Relaxed surfaces of AgAlTe2 (I-42d)

Miller indices refer to the conventional cell with roughly a = 6.4 Å, c = 12.0 Å. A slab's termination, or an adsorbate's site, needn't be the most stable one. Unless it was free, the lattice is the bulk crystal's, which may come from another functional.

A (110) slab (6 Ag, 6 Al and 12 Te atoms), relaxed in r2SCAN+rVV10:
24
Lattice="7.5025 0 0 -2.1289 7.1942 0 0 0 25.8122" pbc="T T F"
Te 2.939 6.315 6.703
Te -0.018 2.636 7.389
Al 6.982 0.14 7.974
Ag 2.387 4 8.017
Ag 2.041 6.986 9.201
Te -0.798 6.245 9.429
Al -1.041 3.619 9.573
Te 4.019 2.631 9.745
Te 0.215 2.762 11.736
Ag -2.083 7.177 11.721
Te 2.816 6.147 11.784
Al 2.733 3.513 11.859
Te 3.881 2.55 14.029
Al 1.669 7.11 13.953
Ag -1.018 3.58 14.091
Te -0.85 6.359 14.077
Te 2.954 6.228 16.067
Al 0.024 0.022 16.239
Te 0.267 2.647 16.383
Ag 3.106 3.389 16.611
Ag 3.451 0.403 17.795
Al 5.917 3.737 17.839
Te -1.082 6.233 18.423
Te 4.003 2.718 19.109

A (102) slab (10 Ag, 10 Al and 20 Te atoms), relaxed in r2SCAN+rVV10 with the first 8 atoms held:
40
Lattice="6.3495 0 0 0 17.4867 0 0 0 23.3129" pbc="T T F"
Te 4.762 15.158 11.565
Te 4.895 1.946 11.656
Al 0 4.132 11.656
Te 4.762 6.222 11.748
Ag 0 8.504 11.656
Te 4.629 10.69 11.656
Ag 0 12.876 11.656
Al 0 17.247 11.656
Te 4.598 2.361 6.764
Te 4.893 6.531 7.031
Te 4.371 15.295 7.113
Te 4.657 10.692 7.374
Ag 5.653 0.097 7.947
Al 5.778 4.238 7.897
Ag 5.782 13.183 8
Al 5.922 8.605 8.147
Ag 3.504 1.89 9.245
Ag 3.347 6.207 9.353
Al 3.21 15.222 9.361
Te 1.463 4.12 9.469
Te 1.736 8.572 9.482
Al 3.133 10.845 9.494
Te 1.713 13.007 9.478
Te 1.572 17.302 9.548
Te 1.572 4.078 13.765
Te 1.713 8.373 13.835
Al 3.133 10.535 13.819
Te 1.736 12.807 13.831
Te 1.463 17.26 13.844
Al 3.21 6.157 13.952
Ag 3.347 15.173 13.96
Ag 3.504 2.003 14.067
Al 5.922 12.775 15.165
Ag 5.782 8.197 15.313
Ag 5.653 3.796 15.366
Al 5.778 17.142 15.416
Te 4.657 10.688 15.939
Te 4.371 6.085 16.199
Te 4.893 14.849 16.282
Te 4.598 1.532 16.549

A (110) slab (10 Ag, 10 Al and 20 Te atoms), relaxed in r2SCAN+rVV10 with the first 16 atoms held:
40
Lattice="7.5025 0 0 -2.1289 7.1942 0 0 0 34.7917" pbc="T T F"
Te 3.835 2.623 13.935
Al 3.751 0 14.029
Ag -1.064 3.597 14.029
Te -0.869 6.37 14.122
Te 2.882 6.37 16.179
Al 0 0 16.273
Ag 2.687 3.597 16.273
Te 0.083 2.623 16.367
Te -0.981 6.22 18.424
Ag 3.751 0 18.518
Al -1.064 3.597 18.518
Te 3.947 2.773 18.612
Te 0.196 2.773 20.669
Ag 0 0 20.763
Al 2.687 3.597 20.763
Te 2.77 6.22 20.857
Te 2.887 6.418 6.726
Te -0.057 2.698 7.363
Al 6.957 0.207 7.981
Ag 2.327 4.08 7.984
Ag 2.018 7.034 9.255
Al 6.41 3.674 9.545
Te -0.837 6.3 9.452
Te 3.966 2.698 9.687
Te 0.171 2.791 11.692
Ag 0.012 0.006 11.767
Al 2.674 3.573 11.792
Te 2.769 6.208 11.849
Te 3.834 2.611 22.942
Ag -1.053 3.603 23.025
Al 1.61 7.17 23
Te -0.893 6.388 23.1
Te 2.902 6.295 25.105
Al 7.475 0.077 25.247
Te 0.227 2.703 25.339
Ag 3.082 3.436 25.537
Ag 3.392 0.483 26.808
Al 5.892 3.804 26.811
Te -1.122 6.295 27.429
Te 3.951 2.821 28.066
